Relaxed structures from a DFT study of a regular C-C bond near the interface of SiO2 on the polar faces of 4H-SiC (model 4)

They can include metastable forms and reference structures, such as a clean host or a free molecule. Learned potentials proposed many of the starting structures, and made any amorphous part.

A periodic cell (C184H16O124Si236, charge +2), relaxed in HSE06:
560
Lattice="10.6704 11.089 0 -11.524 11.089 0 -0.2095 -0.4619 25.8273" pbc="T T T"
C -0.882 9.21 0.569
C -1.308 20.301 0.568
C 0.762 3.331 0.728
C -2.213 4.124 0.662
C -3.923 9.961 0.678
C 7.174 9.962 0.68
C -9.879 11.482 0.733
C 1.216 11.481 0.735
C -1.787 12.212 0.736
C 9.31 12.213 0.735
C -4.814 13.007 0.704
C 6.282 13.008 0.704
C 0.332 14.418 0.733
C -2.64 15.214 0.662
C 2.945 5.534 0.798
C -0.041 6.282 0.781
C -3.051 7.03 0.811
C -6.028 7.736 0.846
C 5.069 7.737 0.846
C -8.914 8.564 0.778
C 2.185 8.565 0.777
C -6.917 10.665 0.764
C 4.18 10.666 0.765
C -7.754 13.663 0.85
C -5.601 15.804 0.823
C 5.495 15.803 0.823
C 2.518 16.623 0.8
C -0.468 17.371 0.782
C -3.477 18.121 0.811
C 3.341 13.663 0.851
Si 1.681 6.793 1.322
Si -1.328 7.521 1.327
Si 0.804 9.745 1.327
Si -2.179 10.457 1.263
Si 8.918 10.458 1.263
Si -5.207 11.239 1.266
Si 5.89 11.241 1.267
Si -3.073 13.463 1.309
Si 8.022 13.464 1.31
Si 1.254 17.881 1.324
Si -1.754 18.61 1.326
Si 0.377 20.834 1.326
Si 0.349 1.609 1.358
Si 2.478 3.818 1.371
Si -0.504 4.572 1.355
Si -3.472 5.304 1.391
Si 4.646 6.006 1.377
Si -4.327 8.24 1.395
Si 6.77 8.241 1.395
Si -8.176 11.93 1.393
Si 2.921 11.93 1.395
Si -0.078 12.697 1.363
Si 2.05 14.906 1.373
Si -0.931 15.66 1.357
Si -3.898 16.395 1.392
Si 4.218 17.093 1.379
Si -7.256 8.971 1.533
Si 3.841 8.972 1.534
Si -6.079 14.147 1.533
Si 5.017 14.146 1.534
C 0.363 1.6 3.248
C -0.495 4.56 3.25
C 1.663 6.793 3.236
C -1.332 7.525 3.234
C 0.795 9.726 3.231
C -2.186 10.461 3.191
C 8.911 10.461 3.191
C -5.172 11.217 3.206
C 5.925 11.218 3.207
C -3.052 13.44 3.224
C 8.044 13.44 3.224
C 1.237 17.881 3.237
C -1.759 18.615 3.234
C 0.368 20.814 3.23
C 2.49 3.814 3.27
C -3.473 5.294 3.28
C 4.657 6.018 3.279
C -4.321 8.258 3.279
C 6.777 8.258 3.28
C -8.169 11.936 3.282
C 2.928 11.935 3.283
C -0.063 12.688 3.251
C 2.063 14.902 3.272
C -0.921 15.648 3.251
C -3.898 16.384 3.28
C 4.23 17.106 3.28
C -7.287 8.986 3.366
C 3.81 8.987 3.367
C -6.046 14.15 3.367
C 5.051 14.149 3.367
Si -1.774 12.193 3.845
Si 9.323 12.193 3.845
Si 0.782 3.326 3.874
Si -2.193 4.062 3.881
Si 2.932 5.544 3.87
Si -0.052 6.292 3.855
Si -3.035 7.025 3.881
Si -6.01 7.742 3.922
Si 5.087 7.743 3.922
Si 2.076 8.5 3.893
Si -0.913 9.24 3.857
Si -3.893 9.986 3.853
Si 7.204 9.987 3.854
Si -6.866 10.726 3.899
Si 4.231 10.728 3.903
Si -9.883 11.451 3.871
Si 1.216 11.451 3.876
Si -4.741 12.922 3.889
Si 6.355 12.922 3.892
Si -7.765 13.663 3.916
Si 3.333 13.663 3.92
Si 0.357 14.414 3.878
Si -2.618 15.151 3.881
Si -5.597 15.888 3.918
Si 5.499 15.887 3.921
Si 2.506 16.631 3.873
Si -0.478 17.381 3.856
Si -3.461 18.115 3.881
Si 1.649 19.588 3.893
Si -1.34 20.329 3.857
C -1.772 12.192 5.75
C 9.325 12.192 5.75
C 0.785 3.322 5.762
C -2.191 4.056 5.772
C 2.93 5.544 5.761
C -0.057 6.284 5.751
C -3.041 7.02 5.771
C -6.021 7.754 5.797
C 5.076 7.754 5.799
C 2.072 8.503 5.777
C -0.914 9.243 5.753
C -3.895 9.985 5.756
C 7.202 9.985 5.757
C -6.872 10.723 5.784
C 4.225 10.724 5.786
C -9.879 11.453 5.763
C 1.219 11.454 5.766
C -4.741 12.926 5.782
C 6.354 12.926 5.784
C -7.748 13.666 5.793
C 3.349 13.666 5.795
C 0.36 14.41 5.765
C -2.617 15.144 5.772
C -5.596 15.889 5.795
C 5.5 15.888 5.796
C 2.504 16.632 5.762
C -0.484 17.373 5.752
C -3.468 18.109 5.773
C 1.645 19.591 5.776
C -1.341 20.332 5.753
Si 2.063 2.093 6.388
Si -0.916 2.823 6.396
Si 1.22 5.048 6.374
Si -1.763 5.783 6.388
Si -4.747 6.522 6.413
Si 3.358 7.267 6.393
Si 0.363 8.009 6.388
Si -2.619 8.749 6.385
Si 8.477 8.75 6.386
Si -5.595 9.486 6.406
Si 5.501 9.488 6.408
Si -8.588 10.228 6.39
Si 2.509 10.23 6.395
Si -0.489 10.967 6.385
Si 10.606 10.966 6.382
Si -3.466 11.697 6.404
Si 7.629 11.699 6.406
Si -6.45 12.438 6.406
Si 4.645 12.441 6.417
Si 1.64 13.183 6.399
Si -1.34 13.912 6.399
Si -4.316 14.652 6.408
Si 6.779 14.652 6.413
Si -7.312 15.399 6.385
Si 3.785 15.396 6.395
Si 0.794 16.136 6.378
Si -2.188 16.872 6.387
Si -5.173 17.613 6.411
Si 2.933 18.354 6.395
Si -0.063 19.097 6.388
C -0.061 -0.117 8.283
C 2.068 2.102 8.278
C -0.913 2.821 8.307
C -3.888 3.563 8.313
C 4.217 4.305 8.27
C 1.223 5.045 8.265
C -1.768 5.78 8.283
C -4.76 6.522 8.299
C 6.337 6.522 8.302
C -7.738 7.264 8.284
C 3.358 7.264 8.286
C 0.363 8.009 8.286
C -2.623 8.748 8.283
C 8.473 8.748 8.285
C -5.597 9.487 8.312
C 5.499 9.487 8.313
C -8.587 10.23 8.286
C 2.511 10.229 8.289
C -0.486 10.973 8.282
C -3.469 11.698 8.308
C 7.626 11.699 8.306
C -6.448 12.433 8.305
C 4.647 12.435 8.313
C 1.645 13.192 8.286
C -1.34 13.909 8.307
C -4.315 14.651 8.313
C 3.79 15.39 8.276
C 0.795 16.134 8.266
C -2.194 16.869 8.283
C -0.064 19.098 8.285
Si -1.348 1.095 8.935
Si 0.789 3.335 8.904
Si -2.182 4.061 8.933
Si -5.182 4.791 8.911
Si 2.932 5.53 8.868
Si -0.06 6.273 8.882
Si -3.055 7.016 8.891
Si -6.037 7.76 8.919
Si 5.059 7.765 8.916
Si -9.016 8.497 8.889
Si 2.079 8.502 8.892
Si -0.919 9.253 8.893
Si -3.887 9.976 8.933
Si 7.207 9.981 8.935
Si -6.884 10.708 8.925
Si 4.213 10.712 8.938
Si -9.871 11.467 8.879
Si 1.228 11.471 8.891
Si -1.768 12.184 8.937
Si -4.742 12.928 8.926
Si 6.351 12.932 8.941
Si -7.739 13.67 8.856
Si 3.36 13.671 8.896
Si 0.367 14.423 8.915
Si -2.603 15.149 8.93
Si -5.606 15.881 8.896
Si 2.508 16.615 8.879
Si -0.482 17.358 8.884
Si -3.479 18.105 8.889
Si -1.345 20.339 8.893
C -7.736 13.665 10.736
C 2.511 16.602 10.748
C -1.354 1.091 10.845
C 0.792 3.341 10.82
C -2.174 4.064 10.842
C -5.188 4.786 10.797
C 2.938 5.513 10.753
C -0.052 6.269 10.759
C -3.061 7.014 10.763
C -6.041 7.767 10.817
C 5.055 7.764 10.819
C -9.017 8.496 10.77
C 2.081 8.494 10.774
C -0.914 9.257 10.775
C -3.887 9.979 10.84
C 7.207 9.982 10.841
C 4.211 10.704 10.849
C -9.866 11.483 10.764
C 1.234 11.482 10.764
C -1.778 12.18 10.848
C -4.744 12.929 10.844
C 6.351 12.933 10.841
C 3.364 13.665 10.768
C 0.363 14.431 10.816
C -2.603 15.154 10.844
C -5.616 15.873 10.803
C -0.48 17.358 10.761
C -3.489 18.101 10.765
C -1.341 20.346 10.776
C -6.887 10.706 10.854
Si -1.338 7.514 11.324
Si 1.24 17.836 11.348
Si -1.761 18.601 11.325
Si 0.354 1.605 11.4
Si 2.52 3.79 11.357
Si -3.487 5.289 11.413
Si -6.474 6.026 11.393
Si 4.623 6.035 11.381
Si 1.659 6.754 11.35
Si -4.322 8.25 11.431
Si 6.777 8.257 11.423
Si -10.289 9.748 11.352
Si 0.808 9.758 11.355
Si -8.164 11.968 11.37
Si 2.938 11.972 11.432
Si -0.059 12.697 11.408
Si -6.055 14.141 11.37
Si 5.04 14.149 11.444
Si 2.097 14.876 11.413
Si -3.904 16.379 11.406
Si -2.618 2.347 11.489
Si -0.477 4.589 11.494
Si -7.341 8.967 11.479
Si 3.756 8.982 11.479
Si -2.182 10.444 11.518
Si 8.911 10.446 11.516
Si -5.166 11.197 11.471
Si 5.922 11.212 11.48
Si -3.031 13.435 11.483
Si -0.894 15.673 11.494
C -1.34 7.506 13.14
C -1.775 18.597 13.144
C 1.709 6.678 13.195
C -10.24 9.815 13.194
C 0.853 9.801 13.197
C 1.275 17.787 13.19
C 0.337 1.611 13.255
C 2.689 3.614 13.338
C -3.523 5.274 13.295
C -6.496 6.035 13.263
C 4.606 6.03 13.271
C -4.313 8.245 13.326
C 6.78 8.246 13.316
C -0.079 12.702 13.265
C 2.213 14.752 13.315
C -3.966 16.353 13.306
C -2.635 2.36 13.411
C -5.168 11.198 13.371
C 5.92 11.213 13.381
C 2.975 12.129 13.351
C -8.107 12.19 13.377
C -3.066 13.448 13.406
C -6.28 14.072 13.385
C 4.878 14.102 13.362
C -0.43 4.607 13.498
C -7.367 8.986 13.45
C 3.733 8.974 13.461
C 8.919 10.411 13.546
C -7.75 13.653 13.491
C -0.874 15.7 13.506
C -2.174 10.409 13.55
Si -2.991 7.009 13.819
C 3.351 13.667 13.776
Si -5.715 15.86 13.803
Si -3.424 18.115 13.817
Si -5.282 4.777 13.889
Si 2.944 5.464 13.869
Si 0.005 6.477 13.932
Si -6.006 7.708 13.927
Si 5.093 7.725 13.9
Si 1.903 8.425 13.923
Si -0.739 9.1 13.933
Si -9.882 11.522 13.854
Si 1.243 11.512 13.864
Si 2.51 16.548 13.873
Si -0.417 17.572 13.929
Si 1.475 19.516 13.921
Si -1.172 20.198 13.935
Si -1.331 1.106 13.998
Si 0.844 3.261 13.954
Si -2.232 4.113 14.02
Si -6.889 10.751 13.961
Si 4.187 10.765 13.972
Si -1.735 12.19 13.998
Si -4.778 12.91 13.983
Si 6.3 12.955 14.008
Si 0.441 14.371 13.961
Si -2.65 15.196 14.021
Si -3.952 9.928 14.073
Si 7.13 9.945 14.063
H 3.332 13.681 14.868
C 0.391 8.008 15.139
C -0.043 19.11 15.138
O -2.651 6.975 15.427
O -3.111 18.07 15.434
O -5.448 4.907 15.514
O 2.842 5.401 15.501
O 5.387 7.445 15.511
O -5.732 7.511 15.54
O -10.021 11.542 15.496
O 1.059 11.53 15.507
O 2.378 16.524 15.501
O -1.036 1.21 15.623
O 0.893 3.014 15.591
O -2.486 4.353 15.639
O -6.877 10.68 15.596
O 4.237 10.673 15.613
O -1.475 12.31 15.628
O -4.613 13.047 15.61
O 6.5 13.001 15.635
O 0.456 14.104 15.601
O -2.952 15.443 15.644
O -5.926 15.925 15.561
O 6.734 9.84 15.684
O -4.361 9.903 15.699
H -5.881 15.098 16.135
Si 0.469 1.535 16.167
H 0.39 8.069 16.22
Si 0.041 12.625 16.17
H -0.036 19.17 16.219
Si -2.65 5.745 16.488
Si -5.499 6.21 16.497
Si -3.051 16.842 16.484
Si 5.593 6.28 16.574
Si -5.689 10.228 16.615
Si 5.434 10.226 16.616
Si 2.859 5.485 17.116
Si 2.463 16.582 17.112
Si 6.295 12.942 17.235
Si -4.803 12.95 17.212
O -4.064 6.028 17.279
O -4.498 17.082 17.278
O -1.334 5.735 17.41
O -5.969 14.102 17.423
O -1.745 16.836 17.399
O 1.412 6.072 17.507
O -6.806 6.276 17.454
O 4.271 6.275 17.477
O 1.006 17.183 17.524
O -5.384 11.51 17.55
O 5.815 11.45 17.574
O 5.093 13.957 17.563
O 0.57 1.461 17.746
O 4.866 9.188 17.749
O -6.245 9.211 17.756
O 0.134 12.54 17.753
O 3.208 4.109 17.893
O 2.772 15.201 17.89
Si -0.048 6.201 18.244
O -3.552 13.115 18.215
O 7.587 13.112 18.205
Si -0.449 17.303 18.243
O -0.351 7.758 18.563
Si -7.029 14.527 18.622
Si 4.043 14.52 18.648
O -0.788 18.856 18.567
O -0.596 10.374 19.124
O -0.983 21.479 19.138
Si 0.254 0.885 19.22
Si -0.185 11.952 19.219
Si -6.519 9.578 19.329
Si 4.576 9.61 19.313
O -7.643 13.273 19.353
O -7.597 10.765 19.519
O 3.511 10.814 19.472
O 3.325 13.362 19.464
O -0.393 16.329 19.549
O 0.047 5.231 19.55
Si -0.023 8.946 19.613
O -6.094 15.381 19.636
Si -0.435 20.038 19.617
O -9.505 8.966 19.742
O 1.577 8.997 19.744
O 4.97 15.395 19.667
O -0.98 1.767 19.799
O -1.424 12.841 19.788
Si -3.035 13.044 19.781
Si 8.069 13.052 19.77
O -5.127 9.957 19.992
O 5.961 9.961 20.004
O 1.162 12.025 20.11
O -9.901 12.085 20.079
O 2.24 6.46 20.214
O -7.064 8.308 20.173
O 4.017 8.343 20.159
Si -8.287 12.057 20.174
Si 2.782 12.059 20.194
O 1.817 17.522 20.235
O -3.174 3.371 20.372
O -3.589 14.464 20.371
Si -8.567 7.984 20.618
Si 2.52 8.012 20.611
O -3.606 11.843 20.714
O 7.513 11.842 20.706
Si 1.08 5.452 20.761
Si -5.059 14.988 20.849
Si 6.019 14.978 20.846
Si 0.637 16.53 20.767
O 8.261 9.288 20.948
O -2.831 9.295 20.958
O -0.527 8.483 21.078
Si -4.043 10.332 21.091
Si 7.059 10.34 21.087
O -0.948 19.59 21.084
O 1.812 4.158 21.405
O 1.336 15.226 21.423
O -5.706 13.713 21.582
O 5.388 13.688 21.58
O -2.527 6.762 21.736
O -7.871 12.245 21.733
O -2.945 17.856 21.736
Si -1.941 8.265 21.811
O 3.225 12.188 21.756
O -4.964 16.255 21.835
Si -2.363 19.364 21.809
O -4.541 5.142 21.857
O 0.388 6.178 22.026
O -0.054 17.274 22.024
O -8.951 8.191 22.192
O 2.142 8.2 22.187
Si -6.935 13.295 22.52
Si 4.155 13.269 22.512
O -4.571 10.061 22.601
O 6.539 10.069 22.602
Si -4.036 17.21 22.749
Si -3.614 6.108 22.751
Si 2.446 4.378 22.903
O 3.374 14.629 22.908
O -7.707 14.653 22.931
Si 2.008 15.448 22.902
Si 1.38 7.025 23.022
Si 0.948 18.106 23.02
O 2.594 5.954 23.306
O 2.155 17.028 23.3
O -4.472 7.377 23.377
O 6.627 7.385 23.372
O -1.897 8.567 23.413
O -2.324 19.663 23.412
Si -4.863 8.94 23.744
Si 6.237 8.95 23.742
O -2.876 5.179 23.898
O -6.314 12.67 23.883
O 4.777 12.667 23.888
O -3.311 16.267 23.891
O -6.467 9.033 23.974
O 4.633 9.041 23.972
O 0.962 1.421 24.135
O -0.97 3.287 24.114
O 1.503 3.892 24.09
O -0.006 10.048 24.096
O 0.517 12.504 24.138
O -3.862 13.645 24.074
O 7.232 13.644 24.076
O -1.393 14.389 24.114
O 1.089 14.969 24.111
O -0.432 21.142 24.095
O 0.335 7.464 24.175
O -8.553 10.754 24.169
O 2.54 10.756 24.174
O -0.093 18.555 24.175
Si -0.716 8.675 24.528
Si -1.142 19.768 24.526
Si -2.446 3.744 24.594
Si -2.872 14.837 24.594
Si 0.471 2.848 24.707
Si -10.053 11.095 24.704
Si 1.039 11.093 24.707
Si 0.042 13.934 24.714
Si -7.637 9.629 24.902
Si 3.462 9.632 24.903
Si -5.248 13.378 24.88
Si 5.844 13.379 24.878
O -4.071 9.452 25.064
O 7.029 9.452 25.066
O -8.651 8.34 25.236
O 2.449 8.34 25.235
O -5.775 14.931 25.251
O 5.318 14.932 25.25
H 2.768 5.081 25.535
H -0.253 5.809 25.515
H -3.298 6.561 25.548
H -1.984 11.765 25.465
H 9.11 11.765 25.464
H 2.34 16.168 25.537
H -0.679 16.897 25.516
H -3.726 17.652 25.548
H -6.3 7.283 25.582
H 4.798 7.286 25.582
H -7.894 13.21 25.585
H 3.201 13.21 25.586
